Relaxed surfaces of V2O5 (P42/mbc)

Miller indices refer to the conventional cell with roughly a = 9.8 Å, c = 9.0 Å. A slab's termination, or an adsorbate's site, needn't be the most stable one. Unless it was free, the lattice is the bulk crystal's, which may come from another functional.

A (201) slab (120 O and 48 V atoms), relaxed in r2SCAN with the first 64 atoms held:
168
Lattice="9.5048 0 0 0 20.5196 0 0 0 28.4616" pbc="T T F"
O 0.951 1.244 11.82
O 3.801 11.504 11.82
O 1.795 4.753 12.131
O 6.547 4.759 12.119
O 2.957 15.013 12.131
O 7.71 15.019 12.119
O 5.704 8.269 12.43
O 8.554 18.529 12.43
O 8.486 2.951 12.789
O 9.503 8.107 12.758
O 5.772 13.211 12.789
O 4.754 18.367 12.758
V 0 1.641 13.178
V 4.752 1.641 13.178
V 0 11.901 13.178
V 4.752 11.901 13.178
V 7.131 4.085 13.41
V 7.126 14.345 13.41
O 8.554 0.3 13.627
O 3.367 2.519 13.635
O 6.137 2.518 13.638
O 5.704 10.559 13.627
O 1.385 12.779 13.635
O 8.12 12.777 13.638
O 2.383 9.055 13.716
O 2.37 19.315 13.716
O 4.754 0.122 13.947
O 9.503 10.382 13.947
O 8.486 5.242 13.986
O 5.772 15.501 13.986
V 0.926 8.785 14.233
V 5.679 8.787 14.229
V 3.826 19.044 14.233
V 8.579 19.046 14.229
O 1.019 2.07 14.475
O 4.751 7.189 14.515
O 3.733 12.33 14.475
O 0.002 17.449 14.515
O 7.135 8.516 14.746
O 7.122 18.776 14.746
O 3.367 4.794 14.824
O 6.137 4.792 14.827
O 0.951 7.012 14.835
O 1.385 15.053 14.824
O 8.12 15.052 14.827
O 3.801 17.272 14.835
V 2.374 3.227 15.052
V 2.378 13.486 15.052
V 0 5.67 15.284
V 4.752 5.67 15.284
V 0 15.93 15.284
V 4.752 15.93 15.284
O 1.019 4.36 15.672
O 4.751 9.464 15.704
O 3.733 14.62 15.672
O 0.002 19.724 15.704
O 0.951 9.302 16.032
O 3.801 19.562 16.032
O 2.957 2.552 16.343
O 7.71 2.558 16.331
O 1.795 12.812 16.343
O 6.547 12.818 16.331
O 8.554 6.068 16.641
O 5.704 16.327 16.641
O 0.038 3.836 7.271
O 4.714 14.096 7.271
O 3.576 3.735 7.731
O 1.176 13.995 7.731
O 7.891 6.393 8.037
O 6.366 16.652 8.037
O 5.855 4.783 8.713
O 8.402 15.043 8.713
V 0.167 3.633 8.819
V 4.585 13.893 8.819
O 5.221 1.877 8.912
V 4.594 3.597 8.922
O 9.036 12.136 8.912
V 0.159 13.856 8.922
O 0.361 1.852 9.162
O 4.391 12.111 9.162
V 7.266 5.75 9.312
V 6.991 16.01 9.312
O 1.44 4.683 9.439
O 3.312 14.943 9.439
O 8.226 4.232 9.599
O 6.031 14.492 9.599
O 2.657 0.604 9.799
O 2.095 10.863 9.799
O 6.02 7.126 9.904
O 8.237 17.386 9.904
V 1.115 0.633 10.138
V 5.558 0.638 10.098
O 4.253 9.233 10.15
O 9.224 9.187 10.067
V 3.637 10.893 10.138
V 8.7 10.897 10.098
O 5.033 19.447 10.067
O 0.499 19.493 10.15
O 7.107 0.645 10.412
O 3.743 4.111 10.383
O 7.15 10.905 10.412
O 1.009 14.371 10.383
O 1.432 7.013 10.615
O 3.321 17.273 10.615
O 8.294 6.61 10.746
O 5.963 16.869 10.746
V 2.423 5.31 10.796
V 2.329 15.57 10.796
V 4.931 7.801 10.958
V 9.326 18.061 10.958
V 9.492 7.729 11.056
V 4.765 17.989 11.056
O 3.771 6.627 11.279
O 0.982 16.887 11.279
O 4.736 1.384 11.491
O 0.016 11.644 11.491
O 4.769 5.928 16.97
O 9.489 16.187 16.97
O 5.734 0.685 17.183
O 8.523 10.944 17.183
V 4.739 9.842 17.405
V 0.013 20.102 17.405
V 0.179 9.77 17.503
V 4.573 20.03 17.503
O 1.211 0.702 17.716
V 7.082 2.001 17.666
O 3.542 10.962 17.716
V 7.175 12.261 17.666
O 8.073 0.298 17.847
O 6.184 10.558 17.847
O 2.397 6.667 18.049
O 2.355 16.926 18.049
O 5.762 3.2 18.079
O 8.496 13.46 18.079
V 8.389 6.678 18.324
O 9.006 8.338 18.312
V 5.868 16.938 18.324
O 5.252 18.598 18.312
V 3.947 6.674 18.364
O 4.472 8.384 18.395
V 0.805 16.934 18.364
O 0.281 18.644 18.395
O 3.485 0.185 18.558
O 1.268 10.445 18.558
O 6.848 6.708 18.663
O 7.41 16.968 18.663
O 1.279 3.079 18.862
O 3.474 13.339 18.862
O 8.065 2.628 19.022
O 6.192 12.888 19.022
V 2.238 1.561 19.15
V 2.514 11.821 19.15
O 9.144 5.46 19.3
O 5.114 15.72 19.3
V 4.911 3.715 19.54
O 4.283 5.435 19.549
V 9.346 13.975 19.54
O 0.469 15.695 19.549
V 9.338 3.678 19.642
V 4.919 13.938 19.642
O 3.65 2.528 19.749
O 1.103 12.788 19.749
O 1.614 0.919 20.425
O 3.139 11.179 20.425
O 5.929 3.576 20.73
O 8.329 13.836 20.73
O 9.466 3.475 21.191
O 4.791 13.735 21.191

A (100) slab (80 O and 32 V atoms), relaxed in r2SCAN:
112
Lattice="9.0927 0 0 0 9.5048 0 0 0 34.7321" pbc="T T F"
O 4.546 7.291 7.486
O 0 2.47 7.72
V 4.546 7.076 9.023
O 3.25 5.699 9.223
O 5.843 5.699 9.223
V 0 2.339 9.267
O 1.292 0.954 9.554
O 7.801 0.954 9.554
O 3.219 8.332 9.591
O 5.874 8.332 9.591
O 1.342 3.562 9.779
O 7.751 3.562 9.779
V 2.266 4.892 10.366
V 6.827 4.892 10.366
V 2.269 9.431 10.491
V 6.824 9.431 10.491
O 1.236 6.074 10.984
O 7.857 6.074 10.984
O 3.269 0.916 11.451
O 5.824 0.916 11.451
O 1.285 8.534 11.583
O 7.808 8.534 11.583
O 3.281 4.411 11.661
O 5.811 4.411 11.661
O 4.546 6.825 11.784
V 0 7.227 11.78
O 0 1.929 12.465
V 4.546 5.453 12.572
V 4.546 0.835 12.803
O 0 6.816 13.303
O 4.546 2.262 13.463
O 3.283 9.335 13.746
O 5.81 9.335 13.746
O 3.254 5.675 13.901
O 5.839 5.675 13.901
V 0 2.424 13.958
O 1.287 3.766 13.998
O 7.806 3.766 13.998
O 1.286 1.409 14.848
O 7.807 1.409 14.848
V 2.269 4.765 14.963
V 6.823 4.765 14.963
V 2.285 0.065 15.109
V 6.808 0.065 15.109
O 1.303 8.212 15.334
O 7.789 8.212 15.334
O 1.299 5.762 15.94
O 7.794 5.762 15.94
O 3.256 3.833 15.99
O 5.836 3.833 15.99
V 0 7.106 16.065
O 3.268 0.289 16.492
O 5.824 0.289 16.492
O 4.546 7.379 16.641
O 0 2.747 17.148
V 4.546 4.01 17.351
V 4.546 8.762 17.381
O 0 7.5 17.584
O 4.546 2.626 18.091
O 3.268 5.041 18.24
O 5.824 5.041 18.24
V 0 2.353 18.667
O 3.256 8.586 18.742
O 5.836 8.586 18.742
O 1.299 1.01 18.792
O 7.794 1.01 18.792
O 1.303 3.46 19.398
O 7.789 3.46 19.398
V 2.285 4.818 19.623
V 6.808 4.818 19.623
V 2.269 0.013 19.769
V 6.823 0.013 19.769
O 1.286 6.162 19.884
O 7.807 6.162 19.884
O 1.287 8.518 20.735
O 7.806 8.518 20.735
O 3.254 0.923 20.831
O 5.839 0.923 20.831
V 0 7.176 20.774
O 3.283 4.583 20.986
O 5.81 4.583 20.986
O 4.546 7.015 21.269
O 0 2.063 21.429
V 4.546 5.588 21.929
V 4.546 0.7 22.161
O 0 6.682 22.267
O 4.546 2.072 22.948
V 0 2.474 22.952
O 1.285 3.782 23.149
O 7.808 3.782 23.149
O 3.281 9.164 23.071
O 5.811 9.164 23.071
O 3.269 5.668 23.281
O 5.824 5.668 23.281
O 1.236 1.322 23.748
O 7.857 1.322 23.748
V 2.269 4.679 24.242
V 6.824 4.679 24.242
V 2.266 0.139 24.366
V 6.827 0.139 24.366
O 1.342 8.314 24.953
O 7.751 8.314 24.953
O 3.219 3.58 25.141
O 5.874 3.58 25.141
O 1.292 5.707 25.178
O 7.801 5.707 25.178
O 3.25 0.946 25.509
O 5.843 0.946 25.509
V 0 7.091 25.465
V 4.546 2.323 25.709
O 0 7.222 27.012
O 4.546 2.539 27.246

A (111) slab (80 O and 32 V atoms), relaxed in r2SCAN with the first 44 atoms held:
112
Lattice="13.1537 0 0 6.2855 11.5547 0 0 0 26.0742" pbc="T T F"
O 0.789 0.413 11.149
O 3.569 0.5 11.141
V 5.441 0.519 11.158
V 6.199 10.312 11.16
O 7.046 1.419 11.488
O 16.765 7.194 11.486
V 2.154 1.28 11.686
V 8.731 1.28 11.686
V 5.297 7.058 11.686
V 11.874 7.058 11.686
O 9.414 2.827 11.884
O 5.982 8.603 11.886
V 10.972 3.807 12.214
O 11.883 5.442 12.23
O 13.288 7.843 12.223
V 15.16 7.821 12.211
O 10.508 7.867 12.308
O 12.024 2.754 12.71
O 5.022 3.458 12.703
O 18.441 10.906 12.685
O 5.272 0.365 13.013
O 14.991 6.14 13.011
O 9.047 0.328 13.061
O 5.613 6.108 13.063
O 2.163 1.342 13.389
O 15.582 8.789 13.371
O 8.58 9.493 13.364
O 10.096 4.38 13.767
O 8.722 6.805 13.844
V 5.444 4.427 13.863
O 7.316 4.405 13.851
V 9.633 8.441 13.86
O 14.622 3.644 14.188
O 11.19 9.42 14.19
V 8.731 5.19 14.388
V 15.308 5.19 14.388
V 11.874 10.967 14.388
V 18.45 10.967 14.388
O 3.839 5.053 14.588
O 13.559 10.828 14.587
V 8.878 0.173 14.916
O 10.75 0.192 14.933
O 0.377 0.28 14.926
V 1.252 1.935 14.914
O 5.165 2.372 7.143
O 11.552 7.301 7.275
O 7.813 9.571 7.537
O 11.319 4.045 7.73
O 8.733 1.371 7.926
O 15.867 10.363 8.237
O 15.514 7.677 8.313
O 11.374 1.434 8.533
O 13.187 9.099 8.504
V 9.852 0.515 8.622
V 5.161 3.002 8.576
O 6.503 4.227 8.617
O 7.923 7.06 8.592
V 11.675 8.177 8.567
O 13.708 3.249 8.812
O 3.539 3.761 8.823
V 8.347 8.812 8.8
O 10.137 9.005 8.839
V 11.901 3.126 8.859
V 14.927 8.994 8.934
V 7.283 5.614 9.394
V 15.125 3.896 9.621
O 5.318 1.708 9.734
O 11.824 7.037 9.962
O 14.841 5.382 10.074
O 18.24 10.45 10.069
O 7.617 9.544 10.216
O 5.896 6.277 10.276
O 9.454 0.483 10.357
O 11.276 3.705 10.383
O 8.352 5.124 10.45
O 12.14 10.654 10.639
O 15.05 8.867 10.684
O 2.096 2.912 11.12
O 5.355 9.336 14.954
O 8.464 1.594 15.435
O 5.555 3.38 15.39
O 12.253 7.124 15.624
O 4.865 0.21 15.718
O 9.329 8.542 15.691
O 14.708 5.971 15.798
O 12.988 2.704 15.858
O 2.364 1.798 16.005
O 5.763 6.865 16.001
O 8.78 5.211 16.112
O 15.287 10.54 16.34
V 5.479 8.351 16.454
V 13.322 6.633 16.681
V 5.678 3.254 17.14
O 10.467 3.243 17.235
V 8.704 9.122 17.215
V 12.258 3.436 17.274
O 17.066 8.486 17.251
O 6.896 8.998 17.263
V 4.467 0.177 17.452
V 8.93 4.07 17.507
O 12.681 5.188 17.482
O 14.102 8.02 17.457
V 15.443 9.245 17.498
O 9.231 10.813 17.541
O 7.418 3.149 17.57
O 4.737 1.884 17.837
O 5.09 4.571 17.761
O 11.872 10.877 18.148
O 9.286 8.202 18.345
O 12.791 2.676 18.538
O 9.053 4.946 18.799
O 15.44 9.876 18.931
